Relaxed surfaces of ZrFe3 (R-3m)

Miller indices refer to the conventional cell with roughly a = 5.0 Å, c = 23.9 Å. A slab's termination, or an adsorbate's site, needn't be the most stable one. Unless it was free, the lattice is the bulk crystal's, which may come from another functional.

A (0001) slab (18 Fe and 6 Zr atoms, net moment 38.5 μB), relaxed in r2SCAN with the first 11 atoms held:
24
Lattice="4.97 0 0 -2.485 4.3042 0 0 0 29.0206" pbc="T T F"
Fe 1.238 0.715 11.511
Fe 3.732 0.715 11.511
Fe 2.485 2.875 11.511
Fe 0 0 13.498
Fe 2.485 1.435 13.517
Zr 0 2.869 13.507
Fe 1.247 0.72 15.504
Fe 3.723 0.72 15.504
Fe 2.485 2.864 15.504
Zr 0 2.869 16.911
Fe 0 0 17.509
Fe -1.229 2.16 7.527
Fe 1.229 2.16 7.527
Fe 0 4.288 7.527
Zr 0 0 8.87
Fe 2.485 1.435 9.492
Zr 0 2.869 10.114
Zr 2.485 1.435 18.024
Fe 0 1.435 19.558
Fe -1.242 3.587 19.558
Fe 1.242 3.587 19.558
Zr 2.485 1.435 21.119
Fe 0 0 21.645
Fe 0 2.869 21.61

A (10-11) slab (27 Fe and 9 Zr atoms, net moment 58.3 μB), relaxed in r2SCAN with the first 12 atoms held:
36
Lattice="4.97 0 0 -2.485 8.1316 0 0 0 26.9" pbc="T T F"
Fe 2.485 0.262 11.737
Fe 1.247 2.345 12.089
Fe 3.723 2.345 12.089
Fe 0 4.446 12.444
Fe -1.247 6.546 12.799
Fe 1.247 6.546 12.799
Fe 0 0.497 13.152
Zr 2.485 4.11 13.962
Fe 0 2.726 14.216
Zr 2.485 0.759 14.563
Fe 2.485 6.925 14.91
Zr 0 5.54 15.163
Fe 2.485 7.582 7.567
Fe 1.228 1.528 7.906
Fe 3.742 1.528 7.906
Fe 2.485 3.68 8.215
Fe -1.274 5.78 8.633
Fe 1.274 5.78 8.633
Fe 0 7.825 8.868
Zr 0 3.365 9.628
Fe 2.485 1.955 9.966
Zr 0 0.004 10.342
Fe 0 6.166 10.682
Zr 2.485 4.767 10.939
Fe 0 1.021 15.941
Fe 1.238 3.119 16.327
Fe 3.732 3.119 16.327
Fe 2.485 5.203 16.728
Fe -1.241 7.298 17.038
Fe 1.241 7.298 17.038
Fe 2.485 1.269 17.358
Zr 0 4.883 18.192
Zr 0 1.497 18.53
Fe 2.485 3.427 18.509
Fe 0 7.74 19.085
Zr 2.485 6.376 19.366

A (01-12) slab (27 Fe and 9 Zr atoms, net moment 58 μB), relaxed in r2SCAN:
36
Lattice="4.97 0 0 0 8.5028 0 0 0 25.8126" pbc="T T F"
Fe 1.272 1.139 7.536
Fe 3.698 1.139 7.536
Fe 0 7.493 7.613
Zr 2.485 3.845 7.68
Fe 0 5.182 8.248
Fe 0 2.818 8.801
Zr 2.485 7.115 8.952
Fe 0 0.425 9.525
Zr 2.485 1.775 9.998
Fe 1.26 4.432 10.191
Fe 3.71 4.432 10.191
Fe 0 6.57 10.232
Fe 2.485 6.067 11.562
Fe 1.238 8.208 11.564
Fe 3.732 8.208 11.564
Zr 0 2.393 11.754
Fe 2.485 3.716 12.216
Fe 2.485 1.346 12.906
Zr 0 5.598 12.906
Fe 2.485 7.479 13.596
Zr 0 0.299 14.058
Fe 1.238 2.987 14.249
Fe 3.732 2.987 14.249
Fe 2.485 5.129 14.251
Fe 0 4.625 15.581
Fe 1.26 6.764 15.622
Fe 3.71 6.764 15.622
Zr 2.485 0.917 15.814
Fe 0 2.268 16.287
Zr 2.485 4.08 16.86
Fe 0 8.378 17.012
Fe 0 6.013 17.564
Zr 2.485 7.351 18.132
Fe 0 3.703 18.199
Fe 1.272 1.553 18.276
Fe 3.698 1.553 18.276

A (02-21) slab (45 Fe and 15 Zr atoms, net moment 97.3 μB), relaxed in r2SCAN with the first 19 atoms held:
60
Lattice="4.97 0 0 -2.485 16.0722 0 0 0 25.3594" pbc="T T F"
Fe 0 1.604 10.899
Fe -1.238 9.641 10.891
Fe 1.238 9.641 10.891
Zr 2.485 3.006 11.019
Fe 2.485 7.579 11.429
Fe 2.485 11.574 11.787
Fe 2.485 15.569 12.145
Zr 0 4.069 12.555
Fe 2.485 5.472 12.675
Fe -1.238 13.507 12.683
Fe 1.238 13.507 12.683
Zr 0 7.46 12.859
Fe 1.238 1.413 13.034
Fe 3.732 1.413 13.034
Fe 2.485 9.448 13.043
Zr 0 10.85 13.163
Fe 0 15.423 13.572
Fe 2.485 3.346 13.93
Fe 2.485 7.341 14.289
Fe 0 11.918 7.601
Fe 0 15.925 7.903
Zr 2.485 4.427 8.253
Fe 0 5.984 8.395
Fe -1.215 13.865 8.455
Fe 1.215 13.865 8.455
Fe 0 9.773 8.739
Fe 1.28 1.79 8.773
Fe 3.69 1.79 8.773
Zr 2.485 7.783 8.824
Zr 2.485 11.241 8.812
Fe 2.485 15.814 9.234
Fe 0 3.751 9.588
Fe 0 7.714 10.048
Zr 0 12.274 10.418
Fe 1.253 5.639 10.529
Fe 3.717 5.639 10.529
Fe 2.485 13.693 10.529
Zr 0 15.679 10.72
Zr 2.485 11.902 14.705
Fe 1.24 5.263 14.826
Fe 3.73 5.263 14.826
Fe 0 13.305 14.833
Zr 2.485 15.301 14.986
Fe 2.485 1.223 15.201
Fe -1.253 9.279 15.183
Fe 1.253 9.279 15.183
Zr 0 2.655 15.307
Fe 0 7.207 15.664
Fe 0 11.157 16.131
Fe 0 15.155 16.495
Zr 2.485 3.718 16.869
Fe 0 5.19 16.927
Zr 2.485 7.133 16.886
Fe -1.277 13.107 16.947
Fe 1.277 13.107 16.947
Fe 1.223 1.039 17.244
Fe 3.747 1.039 17.244
Fe 0 8.941 17.308
Zr 2.485 10.478 17.466
Fe 2.485 15.052 17.778

A (11-20) slab (45 Fe and 15 Zr atoms, net moment 95.2 μB), relaxed in r2SCAN with the first 24 atoms held:
60
Lattice="8.5028 0 0 -2.9051 8.1034 0 0 0 26.1874" pbc="T T F"
Zr 0 0 11.232
Zr 3.204 1.149 11.232
Fe 7.526 2.698 11.232
Fe 5.173 3.373 11.232
Fe 2.799 4.052 11.232
Fe 0.425 4.731 11.232
Fe -1.928 5.405 11.232
Zr 2.393 6.955 11.232
Fe 5.896 1.355 12.47
Fe 1.154 2.697 12.48
Fe 4.444 5.406 12.48
Fe -0.298 6.749 12.47
Fe 4.251 0 13.717
Fe 1.878 0.679 13.717
Fe -0.475 1.354 13.717
Zr 3.846 2.903 13.717
Zr -1.453 4.052 13.717
Zr 1.752 5.2 13.717
Fe 6.073 6.75 13.717
Fe 3.72 7.424 13.717
Fe 5.896 1.355 14.965
Fe 1.154 2.697 14.955
Fe 4.444 5.406 14.955
Fe -0.298 6.749 14.965
Fe 5.984 1.449 7.589
Fe 0.992 2.783 7.599
Fe 4.606 5.32 7.599
Fe -0.386 6.655 7.589
Fe 4.251 0 8.705
Fe 1.901 0.703 8.73
Zr 3.829 2.866 8.712
Zr 1.769 5.237 8.712
Fe 3.696 7.401 8.73
Fe -0.465 1.31 8.777
Fe 6.063 6.794 8.777
Zr -1.453 4.052 8.876
Fe 5.884 1.347 9.978
Fe 1.163 2.713 9.957
Fe 4.435 5.39 9.957
Fe -0.286 6.756 9.978
Zr 0 0 16.196
Zr 3.2 1.156 16.219
Fe 7.536 2.685 16.173
Fe 5.155 3.366 16.191
Fe 2.799 4.052 16.232
Fe 0.443 4.737 16.191
Fe -1.939 5.418 16.173
Zr 2.398 6.948 16.219
Fe 5.898 1.378 17.47
Fe 1.152 2.721 17.508
Fe 4.446 5.382 17.508
Fe -0.3 6.726 17.47
Zr -1.453 4.052 18.361
Fe 4.251 0 18.606
Fe 1.897 0.72 18.646
Fe 8.026 1.298 18.602
Fe -2.428 6.806 18.602
Fe 3.7 7.383 18.646
Zr 3.938 2.917 18.68
Zr 1.66 5.186 18.68

A (10-14) slab (27 Fe and 9 Zr atoms, net moment 57.8 μB), relaxed in r2SCAN:
36
Lattice="4.97 0 0 0 9.8488 0 0 0 25.0247" pbc="T T F"
Zr 0 6.844 7.61
Fe 0 1.53 7.937
Fe 0 3.922 7.935
Fe 1.231 9.291 8.454
Fe 3.739 9.291 8.454
Fe 2.485 7.282 8.966
Zr 2.485 2.251 9.161
Fe 1.249 5.229 9.555
Fe 3.721 5.229 9.555
Fe 0 0.704 10.162
Fe 0 3.2 10.169
Zr 0 7.588 10.545
Zr 2.485 9.374 11.016
Fe 2.485 4.008 11.34
Fe 2.485 6.455 11.345
Fe 1.247 1.958 11.927
Fe 3.723 1.958 11.927
Zr 0 4.833 12.512
Fe 0 9.757 12.512
Fe 1.247 7.708 13.098
Fe 3.723 7.708 13.098
Fe 2.485 3.21 13.679
Fe 2.485 5.657 13.685
Zr 2.485 0.291 14.008
Zr 0 2.077 14.48
Fe 0 6.465 14.856
Fe 0 8.961 14.863
Fe 1.249 4.437 15.47
Fe 3.721 4.437 15.47
Zr 2.485 7.414 15.864
Fe 2.485 2.384 16.059
Fe 1.231 0.375 16.571
Fe 3.739 0.375 16.571
Fe 0 5.743 17.09
Fe 0 8.135 17.087
Zr 0 2.821 17.415

A (01-18) slab (45 Fe and 15 Zr atoms, net moment 97.1 μB), relaxed in r2SCAN:
60
Lattice="4.97 0 0 0 13.993 0 0 0 26.5045" pbc="T T F"
Fe 0 4.299 7.643
Fe 2.485 8.001 7.554
Fe 1.188 0.472 7.96
Fe 3.782 0.472 7.96
Zr 0 11.949 7.954
Fe 2.485 10.305 8.294
Zr 0 8.842 8.647
Zr 2.485 3.507 8.696
Fe 1.261 6.236 8.725
Fe 3.709 6.236 8.725
Fe 0 2.222 9.125
Fe 2.485 12.682 9.079
Fe 2.485 1.006 9.908
Fe 0 4.55 10.016
Fe 1.228 10.95 10.321
Fe 3.742 10.95 10.321
Zr 2.485 8.37 10.451
Fe 0 6.882 10.802
Zr 0 13.844 10.79
Fe 1.236 2.77 11.204
Fe 3.734 2.77 11.204
Zr 2.485 5.395 11.221
Fe 0 9.197 11.59
Fe 2.485 12.663 11.593
Fe 2.485 0.988 12.393
Fe 0 11.481 12.408
Fe 1.246 7.449 12.869
Fe 3.724 7.449 12.869
Zr 0 4.864 12.951
Fe 2.485 3.337 13.252
Zr 2.485 10.333 13.252
Zr 0 1.81 13.554
Fe 1.246 13.218 13.635
Fe 3.724 13.218 13.635
Fe 2.485 5.686 14.111
Fe 0 9.186 14.097
Fe 2.485 8.004 14.911
Fe 0 11.47 14.914
Zr 2.485 1.279 15.283
Fe 1.236 3.904 15.3
Fe 3.734 3.904 15.3
Zr 0 6.823 15.714
Fe 0 13.785 15.702
Zr 2.485 12.297 16.054
Fe 1.228 9.717 16.183
Fe 3.742 9.717 16.183
Fe 0 2.123 16.489
Fe 2.485 5.668 16.597
Fe 0 4.452 17.38
Fe 2.485 7.985 17.425
Fe 1.261 0.438 17.779
Fe 3.709 0.438 17.779
Zr 2.485 3.167 17.808
Zr 0 11.825 17.857
Fe 2.485 10.362 18.211
Fe 1.188 6.202 18.544
Fe 3.782 6.202 18.544
Zr 0 8.718 18.55
Fe 0 2.375 18.862
Fe 2.485 12.666 18.95

A (10-17) slab (72 Fe and 24 Zr atoms, net moment 158.6 μB), relaxed in r2SCAN:
96
Lattice="4.97 0 0 0 25.6849 0 0 0 25.7303" pbc="T T F"
Fe 0 7.539 7.558
Fe 2.485 10.945 7.739
Fe 0 23.856 7.775
Fe 2.485 1.97 8.118
Fe 0 14.756 8.075
Fe 1.248 5.629 8.606
Fe 3.722 5.629 8.606
Fe 1.194 18.526 8.643
Fe 3.776 18.526 8.643
Zr 2.485 8.17 8.817
Zr 0 10.117 8.797
Zr 0 21.059 8.844
Zr 2.485 23.006 8.834
Fe 1.252 12.749 8.986
Fe 3.718 12.749 8.986
Fe 1.24 25.607 9.036
Fe 3.73 25.607 9.036
Zr 0 2.657 9.213
Zr 2.485 15.495 9.171
Fe 2.485 3.918 9.722
Fe 0 16.745 9.698
Fe 2.485 20.251 9.85
Fe 0 7.358 9.917
Fe 2.485 10.867 10.1
Fe 0 23.731 10.143
Fe 2.485 1.5 10.433
Fe 0 14.329 10.387
Fe 0 5.009 10.645
Fe 2.485 17.887 10.584
Fe 1.246 9.027 11.26
Fe 3.724 9.027 11.26
Fe 1.236 21.872 11.262
Fe 3.734 21.872 11.262
Zr 2.485 6.113 11.541
Zr 0 11.573 11.515
Zr 2.485 13.422 11.532
Zr 0 18.969 11.537
Zr 0 0.582 11.582
Zr 2.485 24.422 11.56
Fe 1.24 16.054 11.737
Fe 3.73 16.054 11.737
Fe 1.247 3.206 11.786
Fe 3.723 3.206 11.786
Fe 0 7.256 12.411
Fe 2.485 20.099 12.405
Fe 2.485 10.7 12.61
Fe 0 23.537 12.654
Fe 0 14.214 12.841
Fe 2.485 1.373 12.889
Fe 0 4.887 13.12
Fe 2.485 17.735 13.077
Fe 2.485 8.331 13.319
Fe 0 21.172 13.325
Fe 1.238 12.381 13.944
Fe 3.733 12.381 13.944
Fe 1.245 25.218 13.993
Fe 3.725 25.218 13.993
Zr 2.485 15.005 14.148
Zr 0 2.165 14.198
Zr 2.485 4.014 14.215
Zr 0 9.474 14.189
Zr 0 16.849 14.17
Zr 2.485 22.303 14.193
Fe 1.239 6.56 14.47
Fe 3.732 6.56 14.47
Fe 1.249 19.4 14.468
Fe 3.721 19.4 14.468
Fe 2.485 10.578 15.085
Fe 0 23.384 15.146
Fe 2.485 1.258 15.343
Fe 0 14.087 15.297
Fe 0 4.72 15.631
Fe 2.485 17.54 15.587
Fe 2.485 8.229 15.813
Fe 0 21.02 15.881
Fe 0 11.669 16.009
Fe 2.485 24.527 16.033
Zr 2.485 12.93 16.517
Zr 0 0.092 16.559
Fe 1.233 2.838 16.744
Fe 3.737 2.838 16.744
Fe 1.245 15.665 16.694
Fe 3.725 15.665 16.694
Zr 2.485 5.47 16.933
Zr 0 7.417 16.913
Zr 0 18.266 16.896
Zr 2.485 20.213 16.886
Fe 1.237 9.958 17.124
Fe 3.733 9.958 17.124
Fe 1.291 22.745 17.087
Fe 3.679 22.745 17.087
Fe 0 13.617 17.612
Fe 2.485 0.831 17.655
Fe 0 4.642 17.991
Fe 2.485 17.416 17.956
Fe 2.485 8.048 18.173

A (01-15) slab (36 Fe and 12 Zr atoms, net moment 76.5 μB), relaxed in r2SCAN with the first 18 atoms held:
48
Lattice="4.97 0 0 2.485 10.7483 0 0 0 27.1597" pbc="T T F"
Fe 2.485 0.323 11.375
Fe 2.485 2.777 11.64
Fe 2.485 5.211 11.903
Zr 2.485 9.668 12.044
Fe 3.732 7.185 12.705
Fe 6.208 7.185 12.705
Zr 4.97 4.26 12.977
Fe 1.238 1.335 13.249
Fe 3.732 1.335 13.249
Zr 4.97 9.601 13.91
Fe 2.485 3.31 14.052
Fe 2.485 5.744 14.314
Fe 2.485 8.198 14.58
Fe 2.485 10.653 14.846
Fe 4.97 2.338 15.108
Zr 4.97 6.795 15.249
Fe 1.247 4.313 15.91
Fe 3.723 4.313 15.91
Zr 2.485 4.766 7.635
Fe 2.485 8.803 7.827
Fe 4.97 0.698 7.912
Fe 4.97 3.201 8.157
Fe 4.97 5.673 8.511
Fe 4.97 8.049 8.7
Zr 2.485 1.824 8.824
Fe 3.712 10.053 9.467
Fe 6.228 10.053 9.467
Zr 2.485 7.166 9.916
Fe 1.259 4.204 10.029
Fe 3.711 4.204 10.029
Zr 4.97 1.724 10.696
Fe 4.97 6.168 10.861
Fe 4.97 8.606 11.088
Zr 2.485 1.425 16.145
Fe 3.734 9.22 16.431
Fe 6.206 9.22 16.431
Zr 2.485 6.694 17.071
Fe 4.97 0.484 17.25
Fe 4.97 2.899 17.551
Fe 4.97 5.348 17.83
Fe 4.97 7.834 18.096
Fe 4.97 10.287 18.219
Zr 2.485 3.922 18.538
Zr 2.485 9.198 19.047
Fe 1.27 1.419 19.08
Fe 3.7 1.419 19.08
Fe 3.683 6.448 19.582
Fe 6.257 6.448 19.582

A (11-26) slab (45 Fe and 15 Zr atoms, net moment 96.6 μB), relaxed in r2SCAN:
60
Lattice="8.6084 0 0 2.8695 9.4216 0 0 0 25.5602" pbc="T T F"
Fe 4.321 1.66 7.611
Zr 8.564 2.942 8.227
Fe 2.202 1.048 8.542
Fe 6.429 1.014 8.576
Fe 5.737 3.343 8.585
Fe 5.13 5.803 8.59
Fe 9.27 5.787 8.592
Fe 4.291 8.073 8.649
Fe 10.092 8.056 8.654
Zr 2.916 3.954 8.837
Zr 7.187 8.221 8.798
Fe 8.607 0.398 9.6
Fe 7.194 5.057 9.586
Zr 4.3 1.617 10.384
Fe 1.443 2.104 10.623
Fe 9.341 4.438 10.621
Fe 5.017 4.445 10.661
Zr 2.88 6.798 10.742
Fe 5.746 6.795 10.693
Fe 8.613 6.766 10.683
Fe 5.024 9.143 10.671
Fe 9.343 9.138 10.66
Zr 7.184 2.593 10.986
Fe 2.876 3.802 11.69
Fe 7.17 8.497 11.737
Zr 8.613 0.276 12.469
Fe 5.739 0.778 12.78
Fe 5.013 3.142 12.766
Fe 9.33 3.137 12.757
Fe 4.319 5.485 12.786
Zr 7.174 5.489 12.78
Fe 10.028 5.493 12.775
Fe 5.018 7.841 12.803
Fe 9.334 7.836 12.794
Zr 2.864 1.281 13.091
Fe 7.177 2.481 13.823
Fe 2.863 7.176 13.871
Zr 7.163 8.385 14.574
Zr 2.859 4.18 14.818
Fe 0.715 1.835 14.889
Fe 5.005 1.84 14.9
Fe 5.734 4.212 14.877
Fe 8.601 4.183 14.867
Fe 5.007 6.54 14.939
Fe 9.33 6.533 14.899
Fe 4.296 8.874 14.937
Zr 10.047 9.361 15.176
Fe 2.871 1.158 15.961
Fe 7.153 5.92 15.974
Zr 2.823 7.024 16.724
Zr 7.16 2.757 16.762
Fe 1.447 2.905 16.911
Fe 4.256 2.921 16.907
Fe 0.667 0.508 17.019
Fe 5.049 0.542 16.985
Fe 5.077 5.191 16.968
Fe 9.217 5.175 16.97
Fe 8.611 7.635 16.976
Zr 5.783 8.036 17.333
Fe 10.026 9.318 17.949

A (1 0 -1 10) slab (45 Fe and 15 Zr atoms, net moment 98.9 μB), relaxed in r2SCAN:
60
Lattice="4.97 0 0 0 16.4289 0 0 0 25.1394" pbc="T T F"
Zr 0 1.693 7.624
Fe 0 11.761 7.772
Fe 1.185 15.63 7.765
Fe 3.785 15.63 7.765
Fe 2.485 7.955 8.036
Fe 0 4.46 8.455
Zr 2.485 12.65 8.743
Fe 2.485 1.014 8.751
Fe 1.25 9.918 8.985
Fe 3.72 9.918 8.985
Fe 0 13.978 9.05
Zr 0 7.275 9.212
Zr 2.485 5.351 9.519
Fe 1.239 2.817 9.791
Fe 3.731 2.817 9.791
Fe 2.485 15.221 9.764
Fe 0 11.699 10.124
Fe 2.485 8.233 10.37
Zr 0 0.017 10.54
Fe 0 4.731 10.795
Fe 2.485 1.274 11.216
Fe 1.236 13.609 11.19
Fe 3.734 13.609 11.19
Zr 2.485 10.982 11.403
Zr 0 9.159 11.661
Fe 1.245 6.608 11.799
Fe 3.725 6.608 11.799
Fe 0 2.497 11.922
Fe 2.485 15.472 12.257
Zr 2.485 3.759 12.57
Fe 0 11.973 12.57
Fe 2.485 8.475 12.882
Fe 0 5.021 13.217
Fe 1.245 0.91 13.34
Fe 3.725 0.91 13.34
Zr 0 14.788 13.479
Zr 2.485 12.964 13.737
Fe 2.485 6.244 13.924
Fe 1.236 10.337 13.949
Fe 3.734 10.337 13.949
Fe 0 2.787 14.344
Zr 0 7.501 14.599
Fe 2.485 15.713 14.769
Fe 0 12.248 15.016
Fe 1.239 4.7 15.349
Fe 3.731 4.7 15.349
Fe 2.485 8.725 15.376
Zr 2.485 2.166 15.621
Zr 0 0.242 15.927
Fe 0 9.969 16.089
Fe 1.25 14.029 16.155
Fe 3.72 14.029 16.155
Fe 2.485 6.504 16.388
Zr 2.485 11.297 16.397
Fe 0 3.057 16.684
Fe 2.485 15.991 17.104
Fe 1.185 8.316 17.375
Fe 3.785 8.316 17.375
Fe 0 12.185 17.367
Zr 0 5.825 17.515

A (11-23) slab (45 Fe and 15 Zr atoms, net moment 95.8 μB), relaxed in r2SCAN with the first 24 atoms held:
60
Lattice="8.5028 0 0 1.4525 8.4849 0 0 0 26.4562" pbc="T T F"
Zr 7.05 0.249 11.237
Fe 7.526 3.078 11.234
Fe 8.027 5.904 11.24
Fe 5.173 2.756 11.827
Fe 1.154 4.175 11.829
Fe 5.896 6.999 11.836
Zr 3.204 8.185 12.247
Fe 2.799 2.432 12.424
Zr 3.846 5.164 12.601
Fe 4.444 0.689 13.018
Fe 0.425 2.108 13.02
Fe 1.154 6.35 13.011
Fe 6.575 1.786 13.613
Zr 7.05 4.615 13.61
Fe 7.526 7.445 13.608
Fe 8.205 0.057 14.203
Fe 4.444 2.881 14.21
Fe 5.173 7.123 14.2
Zr 1.752 4.067 14.62
Fe 2.799 6.799 14.797
Zr 2.393 1.046 14.974
Fe 8.205 2.232 15.385
Fe 4.444 5.056 15.392
Fe 8.928 6.475 15.394
Zr 4.599 7.983 7.568
Fe 4.172 2.187 7.808
Zr 5.478 4.924 7.947
Fe 2.7 5.97 8.244
Fe 5.829 0.419 8.263
Fe 1.862 1.9 8.304
Fe 7.957 1.494 8.909
Fe 8.986 7.21 8.882
Zr 8.603 4.354 9.103
Fe 5.897 2.646 9.423
Fe 6.635 6.849 9.395
Fe 2.617 8.292 9.433
Zr 3.256 3.815 9.881
Fe 4.265 6.553 10.026
Zr 3.866 0.782 10.245
Fe 1.144 1.962 10.619
Fe 5.903 4.815 10.642
Fe 1.882 6.238 10.619
Zr 5.608 0.497 15.931
Fe 6.09 3.313 15.952
Fe 6.595 6.158 15.962
Fe 3.714 2.993 16.565
Fe 8.203 4.423 16.583
Fe 4.429 7.246 16.598
Zr 1.758 8.476 17.07
Fe 1.358 2.696 17.194
Zr 2.32 5.376 17.377
Fe 2.981 0.934 17.751
Fe 7.46 2.375 17.762
Fe 8.194 6.629 17.751
Zr 5.488 4.871 18.098
Fe 5.16 1.982 18.24
Fe 6.126 7.72 18.248
Fe 6.77 0.289 18.888
Fe 3.138 3.177 18.895
Fe 3.761 7.262 18.859
